Relaxed structures: amorphous SiO2/HfO2 with an oxide layer of 75% Te and 25% Nb

Each slab has the added oxide between SiO2 below and HfO2 above. Learned potentials melted, quenched and relaxed it. DFT then relaxed only its middle, for up to 12 steps.

A slab (Hf24Nb2O113Si24Te6), relaxed in r2SCAN:
169
Lattice="10.5 0 0 0 10.5 0 0 0 30" pbc="T T F"
O 3.533 9.895 5.225
O 1.272 0.677 5.314
O 3.287 2.171 5.281
O 3.229 7.18 5.575
O 9.991 2.781 5.668
Si 2.821 0.724 5.828
O 2.45 4.68 5.792
O 9.232 0.253 6.017
O 5.011 3.895 5.969
Si 0.002 1.269 6.075
O 7.404 2.807 6.125
Si 3.462 3.5 6.188
Si 3.416 8.642 6.256
Si 2.376 6.126 6.486
Si 8.826 3.444 6.596
O 0.836 6.633 6.648
O 8.62 5.064 6.695
Si 6.089 3.212 6.972
O 1.993 8.897 7.052
O 7.237 9.408 7.143
O 4.726 8.61 7.189
Si 8.752 9.887 7.317
O 3.221 0.674 7.435
O 6.768 6.92 7.389
O 9.786 8.64 7.489
O 0.48 1.343 7.635
Si 0.744 7.982 7.578
O 5.498 1.942 7.795
O 3.233 3.182 7.787
Si 7.53 5.58 7.811
Si 6.188 8.374 7.807
O 6.457 4.384 8.024
O 3.021 6.167 8.001
O 9.069 2.975 8.138
Si 3.953 1.817 8.336
O 8.807 0.345 8.636
Si 9.789 1.639 8.695
O 1.18 7.521 9.123
O 8.221 5.761 9.251
Si 2.728 7.012 9.369
O 6.15 8.51 9.412
O 3.563 8.38 9.712
O 3.701 1.5 9.87
O 10.053 2.008 10.261
O 3.275 5.982 10.53
Si 4.964 8.677 10.503
O 5.948 5.245 10.608
Si 7.587 5.271 10.656
O 8.217 3.842 11.066
O 5.063 10.167 11.111
Si 4.066 0.922 11.335
Si 4.689 5.95 11.355
Si 9.118 2.55 11.511
O 5.086 7.512 11.644
O 8.031 6.44 11.659
O 8.058 1.33 11.852
O 4.643 2.243 12.125
O 2.236 3.766 12.109
O 2.818 0.324 12.163
O 7.533 9.041 12.414
O 9.97 2.914 12.841
O 4.536 5.134 12.772
Si 8.116 7.559 12.785
O 9.686 7.758 13.057
Te 3.651 3.48 13.227
Te 0.454 4.772 13.188
Te 7.948 0.19 13.399
O 1.3 9.192 13.503
O 1.457 6.536 13.72
Si 2.422 10.329 13.662
Si 0.541 7.839 13.94
O 6.313 0.557 14.005
O 7.266 6.911 14.018
O 1.877 1.142 14.434
O 1.452 3.827 14.542
O 3.692 9.781 14.541
O 9.82 5.294 14.696
Te 6.011 7.071 15.424
O 10.427 8.086 15.461
Nb 0.912 2.289 15.709
O 6.23 5.248 15.921
O 10.061 0.949 16.011
Si 10.21 5.119 16.293
Te 3.944 0.016 16.356
O 10.165 3.523 16.523
O 7.339 7.833 16.469
O 1.076 5.771 16.876
O 5.264 9.302 16.892
O 7.642 1.909 16.953
O 2.156 2.26 16.993
Te 4.838 4.2 16.971
O 3.834 5.742 17.018
O 2.497 9.552 16.971
Si 8.855 0.88 17.092
O 9.076 6.034 17.073
Nb 9.481 7.96 17.054
O 8.51 9.758 17.186
O 0.297 8.287 18.281
Hf 6.733 9.036 18.326
O 6.132 4.184 18.44
Hf 2.168 5.659 18.553
O 5.854 7.145 18.591
O 9.222 1.187 18.654
O 3.619 3.875 18.661
O 3.672 0.574 18.824
O 6.506 0.502 18.888
O 1.098 0.583 18.939
O 1.094 3.939 18.905
O 8.372 7.693 18.884
Hf 7.506 2.352 19.043
O 8.613 4.134 19.013
O 3.028 7.51 18.961
Hf 2.228 9.406 19.079
Hf 2.164 2.248 19.219
Hf 7.434 5.844 19.19
O 0.622 6.08 19.968
O 5.876 9.076 20.205
Hf 5.005 0.483 20.331
Hf 10.148 4.144 20.335
Hf 4.627 7.418 20.267
Hf 10.129 0.575 20.412
O 5.974 2.393 20.42
Hf 4.798 4.051 20.403
Hf 9.944 7.763 20.362
O 6.018 5.701 20.614
O 0.812 9.236 20.591
O 0.719 2.344 20.706
O 3.424 5.658 20.705
O 8.67 2.258 20.808
O 3.464 2.351 20.807
O 8.714 5.927 20.813
O 3.492 9.35 20.764
O 8.778 9.458 20.806
O 4.612 0.581 22.448
O 4.613 4.079 22.449
O 4.614 7.58 22.445
O 9.863 0.572 22.462
O 9.865 4.073 22.465
O 9.865 7.575 22.465
O 2.085 0.576 22.644
O 2.087 4.079 22.647
O 2.084 7.578 22.642
O 7.337 0.585 22.655
O 7.339 4.081 22.654
O 7.341 7.583 22.654
Hf 3.204 2.328 22.93
Hf 8.455 2.331 22.949
Hf 3.203 5.83 22.929
Hf 8.456 5.831 22.95
Hf 3.203 9.328 22.927
Hf 8.455 9.334 22.948
Hf 0.623 0.574 24.042
Hf 5.864 0.584 24.037
Hf 0.625 4.075 24.044
Hf 5.865 4.082 24.037
Hf 0.623 7.576 24.044
Hf 5.865 7.583 24.034
O 4.574 2.335 24.405
O 9.833 2.325 24.418
O 4.572 5.835 24.403
O 9.828 5.824 24.422
O 4.573 9.333 24.401
O 9.828 9.332 24.421
O 1.775 2.325 24.461
O 7.016 2.335 24.471
O 1.771 5.83 24.462
O 7.013 5.833 24.466
O 1.772 9.323 24.462
O 7.013 9.334 24.467

A slab (Hf24Nb2O113Si24Te6), relaxed in r2SCAN:
169
Lattice="10.5 0 0 0 10.5 0 0 0 30" pbc="T T F"
O 6.418 1.572 5.363
O 6.151 4.342 5.389
O 4.098 6.416 5.364
O 1.29 6.825 5.408
O 8.534 3.008 5.536
O 9.166 7.465 5.508
O 7.341 9.453 5.67
O 0.769 2.7 5.935
Si 6.956 3.012 5.932
O 6.619 6.899 5.94
O 4.811 10.078 5.928
O 10.021 4.987 5.998
Si 5.498 5.743 5.996
Si 6.309 0.128 6.122
Si 10.364 6.546 6.138
Si 2.75 7.057 6.103
Si 7.791 7.989 6.223
Si 9.867 3.431 6.343
O 2.774 8.665 6.334
O 2.642 0.963 6.393
Si 3.431 10.082 6.757
Si 2.055 2.389 6.891
O 3.116 3.634 6.911
O 5.06 5.32 7.503
O 2.64 6.227 7.497
O 6.863 2.955 7.565
O 6.517 0.387 7.707
O 10.346 6.828 7.749
O 8.091 8.083 7.83
O 9.66 3.035 7.918
Si 3.524 4.917 7.856
O 1.585 2.335 8.449
O 3.594 10.123 8.363
Si 6.589 1.735 8.593
Si 9.029 7.041 8.669
O 8.13 5.674 8.843
Si 0.253 2.963 9.119
O 5.172 1.71 9.364
O 3.472 4.564 9.424
O 7.746 1.71 9.711
O 0.555 4.437 9.717
Si 3.105 9.614 9.797
O 1.53 9.167 9.894
O 6.018 4.229 10.004
Si 6.958 5.549 10.017
O 5.945 6.792 9.969
O 9.613 7.782 10.001
O 3.997 8.356 10.201
O 10.22 2.034 10.339
Si 4.501 4.244 10.648
Si 0.553 8.103 10.681
O 6.619 9.154 10.7
O 3.377 0.372 10.8
Si 5.452 8.056 10.832
Si 4.698 1.368 10.884
O 1.32 6.702 10.883
Si 8.72 1.861 10.968
Si 0.869 5.165 11.134
O 4.163 2.82 11.369
O 7.665 5.599 11.453
O 8.738 0.507 11.879
O 5.82 0.813 11.86
O 8.381 3.1 11.945
O 2.026 4.371 11.924
O 4.403 5.294 11.873
O 10.076 5.134 12.062
O 0.283 8.85 12.133
Si 8.574 4.655 12.398
Nb 7.224 9.916 12.417
O 5.229 8.093 12.454
Te 1.101 0.017 12.586
O 8.011 8.334 13.111
O 2.602 9.716 13.34
Te 3.17 4.768 13.423
O 3.368 6.624 13.826
O 8.251 4.971 13.915
Si 4.808 7.44 13.892
O 6.788 10.471 14.1
O 5.975 6.397 14.28
O 0.614 0.215 14.433
O 1.392 4.949 14.379
Hf 7.987 6.935 14.52
O 4.688 8.644 14.977
Te 6.747 1.585 15.399
O 9.822 6.634 15.428
Te 2.338 9.967 15.441
O 8.595 1.369 15.454
O 1.976 8.186 15.742
Nb 0.399 5.23 15.93
O 1.741 2.507 16.163
O 4.295 4.052 16.245
O 7.326 7.811 16.152
Hf 10.38 1.734 16.313
O 9.896 3.756 16.288
Te 5.806 5.092 16.642
O 6.248 0.276 16.658
Hf 5.765 8.821 16.727
O 0.982 10.454 16.801
O 6.833 2.941 16.928
O 4.755 6.705 16.872
O 1.976 5.375 17.085
Hf 2.819 7.235 17.418
Hf 2.911 3.207 17.597
O 3.906 8.984 17.808
O 10.079 1.48 18.243
O 4.537 2.061 18.348
O 10.029 6.037 18.284
O 1.223 8.279 18.438
O 5.665 4.811 18.547
O 2.114 1.69 18.817
O 6.253 8.631 18.789
O 9.297 8.645 18.805
Hf 6.444 2.68 18.911
Hf 1.076 10.447 18.899
Si 10.445 7.452 18.983
O 3.234 6.867 19.339
O 2.929 4.055 19.426
O 7.533 1.173 19.535
O 8.1 3.716 19.526
Hf 4.326 8.746 19.892
Te 7.772 8.603 20.009
O 2.733 10.17 20.039
Hf 3.696 1.512 20.128
Hf 9.28 1.903 20.064
Hf 9.286 5.201 20.081
Hf 4.312 5.284 20.095
O 7.881 6.749 20.139
O 5.137 0.068 20.532
O 10.428 0.223 20.515
O 0.081 6.934 20.523
O 5.226 3.305 20.574
O 10.424 3.574 20.583
O 5.265 7.074 20.668
O 3.986 1.761 22.208
O 9.236 1.761 22.211
O 3.986 5.263 22.208
O 9.236 5.262 22.21
O 3.987 8.761 22.207
O 9.237 8.76 22.21
O 1.264 1.758 22.41
O 6.515 1.76 22.406
O 1.264 5.258 22.408
O 6.515 5.26 22.405
O 1.265 8.759 22.407
O 6.515 8.761 22.404
Hf 0.154 0.007 22.695
Hf 5.404 0.012 22.692
Hf 0.152 3.508 22.696
Hf 5.403 3.511 22.691
Hf 0.152 7.008 22.695
Hf 5.402 7.01 22.69
Hf 2.74 1.758 23.795
Hf 7.989 1.759 23.796
Hf 2.74 5.257 23.795
Hf 7.989 5.259 23.795
Hf 2.741 8.757 23.794
Hf 7.988 8.76 23.794
O 1.595 0.007 24.22
O 4.037 0.01 24.164
O 6.844 0.011 24.217
O 9.286 0.009 24.168
O 1.594 3.508 24.223
O 4.035 3.51 24.163
O 6.844 3.511 24.219
O 9.285 3.511 24.169
O 1.596 7.008 24.22
O 4.036 7.011 24.166
O 6.844 7.011 24.217
O 9.285 7.01 24.17

A slab (Hf24Nb2O113Si24Te6), relaxed in r2SCAN:
169
Lattice="10.5 0 0 0 10.5 0 0 0 30" pbc="T T F"
O 2.559 4.74 5.214
O 4.433 6.752 5.228
O 5.259 4.156 5.283
O 10.474 4.151 5.551
Si 4.066 5.213 5.662
O 2.59 8.597 5.66
O 5.133 9.379 5.723
O 5.955 1.586 5.768
O 10.284 9.016 5.939
O 7.864 3.404 5.961
Si 6.244 3.152 6.148
Si 4.122 8.143 6.067
Si 1.242 4.993 6.165
O 0.971 6.608 6.197
O 7.634 10.082 6.225
Si 6.064 0.06 6.382
Si 1.165 8.214 6.368
Si 9.262 3.897 6.626
Si 8.955 9.348 6.864
O 3.843 5.244 7.261
O 9.126 5.378 7.268
O 8.441 7.936 7.438
O 5.896 3.523 7.694
O 1.379 4.453 7.717
O 4.256 7.725 7.665
O 9.848 2.943 7.84
O 5.434 0.229 7.882
O 1.408 8.662 7.901
O 6.817 6.023 8.041
Si 8.358 6.497 8.118
O 9.446 10.3 8.078
Si 3.867 6.323 8.454
O 1.313 0.674 8.754
Si 0.545 3.571 8.814
Si 6.134 4.733 8.755
Si 10.222 0.785 9.025
O 3.448 9.467 9.24
Si 4.66 0.015 9.272
Si 2.202 8.459 9.302
O 4.855 5.493 9.447
O 2.635 6.878 9.363
O 3.884 1.424 9.531
O 1.796 2.973 9.631
O 8.771 6.535 9.679
Si 2.299 1.488 9.827
O 7.051 3.989 9.839
O 0.03 4.689 9.845
O 9.738 1.699 10.141
O 5.584 9.999 10.495
Si 9.589 5.592 10.738
O 1.452 8.902 10.697
O 1.994 0.93 11.299
Si 7.275 3.958 11.442
O 8.775 4.54 11.673
O 10.26 6.661 11.767
Si 2.031 9.921 11.87
O 6.284 5.079 12.033
Si 5.164 9.66 12.048
O 7.104 2.493 12.063
O 3.556 9.565 12.216
O 5.611 8.149 12.495
O 9.256 9.202 12.485
Si 9.386 7.575 12.793
O 5.813 0.325 12.923
O 7.991 6.861 13.032
O 1.185 9.945 13.249
Nb 6.056 6.492 13.302
Si 6.371 1.797 13.352
O 5.135 2.805 13.665
Si 10.216 9.53 13.807
O 4.514 5.423 13.864
O 10.256 7.893 14.182
O 7.373 1.575 14.565
Si 4.517 3.972 14.591
O 7.49 4.476 14.671
Te 9.442 4.551 14.65
O 9.726 2.752 14.856
O 2.981 3.467 14.961
O 9.694 10.455 15.001
O 6.384 6.887 15.093
O 4.048 0.749 15.301
Te 2.634 1.794 15.845
Te 7.183 8.63 15.823
O 5.393 9.121 15.934
O 5.286 4.093 16.011
Nb 8.694 1.336 16.065
O 9.2 5.008 16.439
Te 2.281 8.311 16.385
Te 7.05 4.595 16.632
O 7.388 0.077 16.809
O 7.382 2.76 17.088
O 3.335 6.995 17.11
Hf 4.938 0.045 17.267
O 10.012 1.762 17.287
O 3.673 2.051 17.389
O 7.412 7.711 17.391
O 0.715 8.152 17.421
O 3.058 9.747 17.401
O 5.491 9.179 18.827
O 5.342 1.17 19.03
O 1.714 3.632 19.088
O 1.778 1.168 19.212
O 5.289 3.695 19.151
O 8.775 3.659 19.164
O 1.798 6.374 19.238
O 8.727 6.359 19.172
O 5.221 6.511 19.221
Hf 10.447 7.525 19.227
O 8.625 1.17 19.286
Hf 10.476 2.365 19.341
Hf 3.463 2.568 19.429
Te 3.508 7.5 19.354
Hf 7.093 7.778 19.431
Hf 7.057 2.553 19.453
O 8.889 8.866 19.452
O 0.83 8.906 20.305
Hf 5.29 10.343 20.64
Hf 1.677 4.969 20.706
Hf 8.785 5.036 20.695
Hf 5.295 5.051 20.708
Hf 8.648 10.388 20.731
O 3.587 9.271 20.791
Hf 1.886 10.437 20.754
O 0.003 3.808 20.933
O 3.492 3.999 20.92
O 7.019 3.919 20.972
O 6.928 9.18 20.955
O 10.478 1.047 21.102
O 6.957 1.237 21.145
O 3.625 1.312 21.108
O 10.484 6.399 21.104
O 3.533 6.505 21.108
O 7.006 6.459 21.111
O 1.765 0.082 22.821
O 5.263 0.083 22.821
O 8.767 0.083 22.821
O 1.763 5.333 22.819
O 5.265 5.334 22.82
O 8.766 5.333 22.818
O 1.765 2.608 23.013
O 5.265 2.609 23.015
O 8.762 2.609 23.013
O 1.764 7.86 23.011
O 5.265 7.86 23.014
O 8.764 7.859 23.013
Hf 0.013 1.494 23.303
Hf 3.514 1.493 23.304
Hf 7.013 1.494 23.304
Hf 0.013 6.744 23.301
Hf 3.514 6.745 23.302
Hf 7.014 6.745 23.302
Hf 1.765 4.079 24.402
Hf 5.265 4.08 24.402
Hf 8.764 4.08 24.402
Hf 1.764 9.329 24.403
Hf 5.265 9.33 24.404
Hf 8.765 9.329 24.404
O 0.015 0.124 24.778
O 3.514 0.123 24.779
O 7.014 0.122 24.778
O 0.013 2.933 24.825
O 3.514 2.933 24.828
O 7.014 2.932 24.831
O 0.013 5.374 24.776
O 3.513 5.374 24.776
O 7.016 5.373 24.775
O 0.015 8.181 24.827
O 3.513 8.182 24.828
O 7.015 8.181 24.829

A slab (Hf24Nb2O113Si24Te6), relaxed in r2SCAN:
169
Lattice="10.5 0 0 0 10.5 0 0 0 30" pbc="T T F"
O 8.712 0.802 5.266
O 3.571 0.845 5.433
O 0.924 1.578 5.38
O 3.072 6.178 5.421
O 9.361 3.34 5.508
O 2.744 3.464 5.521
O 8.337 8.736 5.707
O 6.132 10.405 5.664
Si 9.87 1.815 5.845
O 0.664 5.128 5.829
Si 2.43 1.911 5.949
O 8.807 6.131 5.917
O 4.128 8.732 5.891
Si 7.721 10.218 6.009
Si 2.249 4.91 6.07
Si 4.583 10.281 6.19
Si 9.651 4.77 6.251
Si 3.612 7.319 6.478
Si 8.448 7.494 6.747
O 9.931 1.533 7.449
O 4.711 6.505 7.356
O 7.008 7.413 7.441
O 2.352 7.602 7.487
O 2.51 1.845 7.577
O 7.852 10.403 7.622
O 2.392 4.998 7.695
O 4.439 0.126 7.793
O 9.295 4.494 7.824
O 9.434 7.773 8.025
O 7.606 2.42 8.117
O 6.715 4.896 8.206
Si 6.062 6.389 8.216
Si 8.604 1.15 8.302
Si 2.115 6.365 8.526
Si 3.667 1.329 8.595
Si 7.96 3.932 8.576
O 4.771 2.489 8.971
O 0.647 6.177 9.044
Si 9.974 7.176 9.434
O 5.745 6.936 9.697
O 3.121 6.495 9.818
O 2.898 0.831 9.922
O 8.721 0.94 9.861
O 8.271 3.819 10.168
O 8.901 6.267 10.219
Si 4.235 3.27 10.36
O 2.627 3.697 10.356
Si 4.552 6.241 10.536
O 4.986 4.671 10.557
O 0.141 8.15 10.556
O 0.482 0.277 10.787
Si 9.051 4.887 11.095
Si 9.427 0.501 11.205
Si 1.948 0.779 11.219
O 0.097 4.351 11.331
O 4.508 2.271 11.622
Si 1.57 3.706 11.613
O 8.849 9.553 11.658
O 1.565 2.136 12.014
O 4.638 6.779 12.04
Si 10.034 8.512 12.024
O 2.748 10.254 12.222
O 9.131 1.586 12.374
O 8.189 5.171 12.446
O 9.657 7.19 12.82
O 2.226 4.455 12.886
O 2.439 7.572 13.128
O 0.415 9.377 13.134
Te 5.536 2.329 13.334
Si 8.287 6.518 13.391
O 7.139 7.642 13.445
Si 3.962 7.041 13.467
O 5.385 0.527 13.738
Te 2.174 9.383 13.797
O 8.213 10.149 14.199
Te 9.002 1.345 14.32
Si 2.989 4.317 14.313
O 4.649 8.229 14.337
O 3.975 2.989 14.405
O 3.909 5.677 14.369
O 7.479 2.335 14.506
Hf 6.513 9.21 14.609
O 1.664 0.869 14.842
O 8.551 5.998 14.893
O 1.94 4.294 15.538
O 9.767 3.165 16.007
O 7.314 8.081 16.178
O 6.424 0.063 16.331
Te 2.577 0.789 16.459
Nb 8.294 6.522 16.714
Nb 0.484 4.05 16.831
O 10.152 5.731 17.012
Te 4.434 7.116 17.082
O 1.587 9.826 17.128
O 6.949 5.429 17.173
O 1.696 2.208 17.376
O 4.408 8.949 17.372
O 2.738 6.556 17.64
Te 6.527 9.913 18.043
O 7.923 0.685 18.722
O 8.258 7.087 18.684
O 5.414 0.838 18.845
O 5.275 6.895 18.836
O 0.211 3.763 18.854
O 8.113 3.941 19.067
O 0.355 7.594 19.055
Hf 1.344 9.406 19.128
O 0.186 0.626 19.19
O 5.564 3.94 19.16
O 2.626 4.172 19.249
Hf 6.939 5.587 19.328
Hf 6.929 2.356 19.442
O 2.737 0.365 19.489
Hf 1.629 2.269 19.519
Hf 1.832 6.123 19.495
O 2.763 8.08 19.861
Hf 9.404 7.516 20.501
Hf 9.323 0.372 20.617
Hf 4.351 0.656 20.629
Hf 9.536 4.008 20.572
Hf 4.17 4.094 20.602
O 8.316 9.174 20.595
Hf 4.469 7.499 20.668
O 8.364 5.748 20.838
O 8.362 2.208 20.851
O 3.17 2.343 20.888
O 3.198 5.885 20.939
O 0.409 5.725 20.962
O 5.257 9.337 21.017
O 5.686 2.21 21.074
O 0.414 2.43 21.113
O 5.708 5.802 21.064
O 0.363 9.324 21.052
O 4.458 0.547 22.734
O 9.711 0.541 22.732
O 4.459 4.035 22.725
O 9.713 4.053 22.724
O 4.465 7.524 22.731
O 9.716 7.552 22.723
O 1.737 0.543 22.939
O 6.983 0.545 22.928
O 1.736 4.046 22.926
O 6.988 4.044 22.912
O 1.744 7.547 22.923
O 6.989 7.54 22.914
Hf 0.624 2.296 23.217
Hf 5.867 2.295 23.215
Hf 0.624 5.798 23.21
Hf 5.868 5.79 23.209
Hf 0.624 9.293 23.222
Hf 5.875 9.29 23.212
Hf 3.208 0.542 24.322
Hf 8.455 0.546 24.313
Hf 3.208 4.042 24.314
Hf 8.452 4.048 24.305
Hf 3.207 7.538 24.316
Hf 8.457 7.543 24.305
O 2.057 2.296 24.747
O 4.498 2.295 24.691
O 7.305 2.301 24.738
O 9.744 2.302 24.679
O 2.054 5.796 24.743
O 4.497 5.781 24.685
O 7.303 5.795 24.734
O 9.744 5.802 24.676
O 4.499 9.285 24.679
O 7.308 9.291 24.736
O 9.747 9.294 24.688
O 2.059 9.288 24.752

A slab (Hf24Nb2O113Si24Te6), relaxed in r2SCAN:
169
Lattice="10.5 0 0 0 10.5 0 0 0 30" pbc="T T F"
O 4.519 5.859 5.22
O 4.384 8.617 5.322
O 6.736 7.377 5.359
O 4.951 3.143 5.555
O 8.844 5.83 5.698
Si 5.155 7.275 5.743
O 5.227 0.574 5.757
O 8.979 3.137 5.896
O 2.621 10.382 6.009
O 0.638 4.596 6.154
Si 4.517 4.554 6.211
Si 4.161 9.939 6.229
Si 8.043 7.101 6.294
O 8.569 0.456 6.403
Si 9.541 4.578 6.413
O 9.036 8.365 6.356
O 1.422 2.11 6.464
Si 5.426 1.963 6.572
Si 8.461 1.982 6.918
O 3.075 4.313 6.905
Si 1.598 0.597 7.045
Si 1.624 3.633 7.019
O 6.899 2.22 7.138
Si 9.264 9.726 7.193
O 0.322 10.137 7.237
O 5.689 4.797 7.318
O 5.017 7.252 7.37
O 7.51 6.721 7.792
O 4.508 1.939 7.926
O 4.37 9.854 7.868
O 9.303 4.631 8.047
Si 6.006 6.187 8.091
O 9.339 2.092 8.3
O 2.257 0.732 8.523
O 1.1 3.578 8.572
Si 3.866 0.668 8.709
O 8.564 9.489 8.66
Si 10.008 3.449 8.932
O 5.929 5.904 9.662
O 4.327 0.786 10.229
O 3.487 5.212 10.17
O 5.405 3.325 10.315
Si 8.794 9.489 10.301
O 9.767 3.578 10.496
Si 5.031 4.893 10.541
O 1.204 6.572 10.66
O 9.551 8.105 10.735
O 9.772 0.217 10.753
Si 4.931 1.992 11.134
O 1.359 9.238 11.135
O 1.534 1.495 11.205
Si 2.293 5.532 11.231
O 7.447 9.639 11.22
Si 0.522 7.851 11.387
Si 0.691 0.166 11.538
O 1.686 4.109 11.658
Te 8.412 4.191 11.74
O 6.206 1.347 11.854
O 3.765 2.506 12.129
O 5.368 5.263 12.085
Si 2.151 2.659 12.151
O 2.987 6.238 12.514
Si 6.723 10.43 12.463
O 9.335 5.386 12.672
O 8.758 2.59 12.75
O 0.49 7.568 12.994
O 5.486 9.596 13.09
O 0.549 0.145 13.178
Si 4.378 5.861 13.234
O 7.774 0.299 13.688
O 1.661 2.47 13.676
O 5.052 7.15 13.918
O 2.983 8.843 13.867
Si 4.545 8.715 14.103
O 5.817 2.313 14.343
O 4.12 4.702 14.312
Si 0.9 1.223 14.367
Te 8.077 1.991 14.534
Te 0.983 8.293 14.665
O 9.961 1.637 14.996
Nb 4.944 3.418 15.445
O 9.745 7.724 15.373
O 1.74 6.695 15.503
O 1.759 0.669 15.594
O 4.943 9.021 15.692
O 6.431 4.191 16.265
O 7.952 1.025 16.547
O 4.016 2.243 16.544
O 7.25 8.611 16.741
Te 5.705 7.55 16.761
O 3.462 4.891 16.95
Hf 9.04 7.917 17.184
Hf 2.907 0.697 17.256
Nb 2.172 6.377 17.333
O 3.677 7.525 17.316
Te 9.53 1.162 17.52
O 10.008 9.753 17.563
O 0.353 7.107 17.87
O 2.19 9.399 17.855
Hf 7.115 4.311 18.163
O 8.192 6.232 18.166
O 8.858 3.374 18.344
O 1.881 1.651 18.582
O 4.442 0.181 18.689
Te 3.697 4.02 18.745
O 1.798 4.809 18.683
O 5.279 5.257 18.708
O 5.659 7.848 18.725
O 5.981 2.743 18.832
Hf 3.82 8.776 19.139
O 8.746 1.071 19.295
O 2.274 7.21 19.28
Hf 0.758 8.791 19.266
O 9.031 8.467 19.468
Hf 5.582 1.318 20.187
O 7.528 4.823 20.239
Hf 8.837 6.461 20.187
Hf 8.986 3.152 20.327
O 2.448 9.667 20.332
O 10.211 4.911 20.428
O 6.654 10.165 20.438
Hf 1.831 1.06 20.515
O 3.587 4.998 20.507
Hf 1.575 5.744 20.536
Hf 5.508 6.336 20.456
O 0.128 10.275 20.487
Hf 8.576 10.083 20.67
O 3.711 1.944 20.909
O 0.281 7.364 20.898
O 4.135 7.666 20.905
O 0.247 2.349 20.997
O 7.187 7.351 20.999
O 7.294 2.254 21.059
O 1.963 0.936 22.61
O 5.455 0.934 22.611
O 8.95 0.934 22.612
O 1.959 6.192 22.585
O 5.452 6.188 22.589
O 8.951 6.189 22.586
O 1.959 3.463 22.795
O 5.455 3.461 22.805
O 8.955 3.46 22.801
O 1.962 8.72 22.783
O 5.464 8.717 22.786
O 8.959 8.718 22.784
Hf 0.208 2.348 23.093
Hf 3.706 2.345 23.097
Hf 7.204 2.347 23.099
Hf 0.21 7.603 23.064
Hf 3.711 7.6 23.065
Hf 7.21 7.599 23.068
Hf 1.958 4.941 24.174
Hf 5.455 4.941 24.181
Hf 8.957 4.941 24.176
Hf 1.962 10.179 24.188
Hf 5.462 10.179 24.19
Hf 8.96 10.178 24.189
O 0.206 6.233 24.535
O 3.704 6.232 24.543
O 7.204 6.233 24.544
O 0.209 0.974 24.563
O 3.708 0.973 24.572
O 7.204 0.975 24.573
O 0.209 3.793 24.61
O 3.703 3.79 24.618
O 7.207 3.793 24.616
O 0.211 9.03 24.602
O 3.713 9.029 24.602
O 7.213 9.03 24.607
